Relaxed structures: Pm-3m NdCd(100) on Fm-3m NaCl(100)

1 cell of NdCd(100) on 1 of NaCl(100), with [001] along [011]; the film is strained by +2.7% and +2.7% in the plane and −5.9% along its normal. The learned potential PET-MAD placed the film on the substrate, for up to three pairs of terminations. DFT then relaxed up to 6 Å on each side of the interface, with the rest of the substrate held and the rest of the film rigid, and the same atoms of each slab alone.

The interface (4 Cd, 7 Cl, 7 Na and 4 Nd atoms), relaxed in r2SCAN+rVV10:
22
Lattice="3.9255 0 0 0 3.9255 0 0 0 46.08" pbc="T T F"
Cl 1.966 1.96 6.605
Na 0.003 3.925 6.711
Na 1.974 1.968 9.419
Cl 0.003 3.925 9.45
Na 0 0 12.217
Cl 1.963 1.963 12.217
Cl 0 0 14.993
Na 1.963 1.963 14.993
Na 0 0 17.769
Cl 1.963 1.963 17.769
Cl 3.919 0 20.589
Na 1.957 1.963 20.551
Cl 1.953 1.959 23.334
Na 3.915 3.922 23.449
Nd 1.951 1.956 26.26
Cd 3.913 3.919 27.926
Nd 1.949 1.955 29.938
Cd 3.911 3.916 31.852
Nd 1.948 1.953 33.651
Cd 3.914 3.915 35.585
Nd 1.948 1.946 37.542
Cd 3.914 3.906 39.353

The strained slab of Pm-3m NdCd(100) alone (4 Cd and 4 Nd atoms), relaxed in r2SCAN+rVV10:
8
Lattice="3.9255 0 0 0 3.9255 0 0 0 26.88" pbc="T T F"
Nd 1.941 1.94 6.973
Cd 3.904 3.902 8.608
Nd 1.941 1.94 10.618
Cd 3.904 3.904 12.513
Nd 1.941 1.941 14.312
Cd 3.906 3.903 16.247
Nd 1.941 1.933 18.203
Cd 3.907 3.894 20.015

The interface (4 Cd, 7 Cl, 7 Na and 4 Nd atoms), relaxed in r2SCAN+rVV10:
22
Lattice="3.9255 0 0 0 3.9255 0 0 0 46.08" pbc="T T F"
Cl 1.966 1.96 6.622
Na 0.003 3.925 6.728
Na 1.974 1.968 9.436
Cl 0.003 3.925 9.467
Na 0 0 12.234
Cl 1.963 1.963 12.234
Cl 0 0 15.01
Na 1.963 1.963 15.01
Na 0 0 17.785
Cl 1.963 1.963 17.785
Cl 3.923 0.017 20.606
Na 1.96 1.98 20.557
Cl 1.957 1.994 23.34
Na 3.92 0.031 23.449
Cd 1.956 2 26.259
Nd 3.918 0.038 28.111
Cd 1.954 2.002 30.056
Nd 3.917 0.04 31.911
Cd 1.954 2.003 33.71
Nd 3.913 0.038 35.624
Cd 1.956 1.998 37.631
Nd 3.918 0.033 39.351

The strained slab of Pm-3m NdCd(100) alone (4 Cd and 4 Nd atoms), relaxed in r2SCAN+rVV10:
8
Lattice="3.9255 0 0 0 3.9255 0 0 0 26.88" pbc="T T F"
Cd 1.952 1.997 6.948
Nd 3.914 0.034 8.722
Cd 1.95 1.998 10.668
Nd 3.91 0.037 12.564
Cd 1.947 1.999 14.363
Nd 3.906 0.035 16.277
Cd 1.949 1.995 18.284
Nd 3.911 0.03 20.004
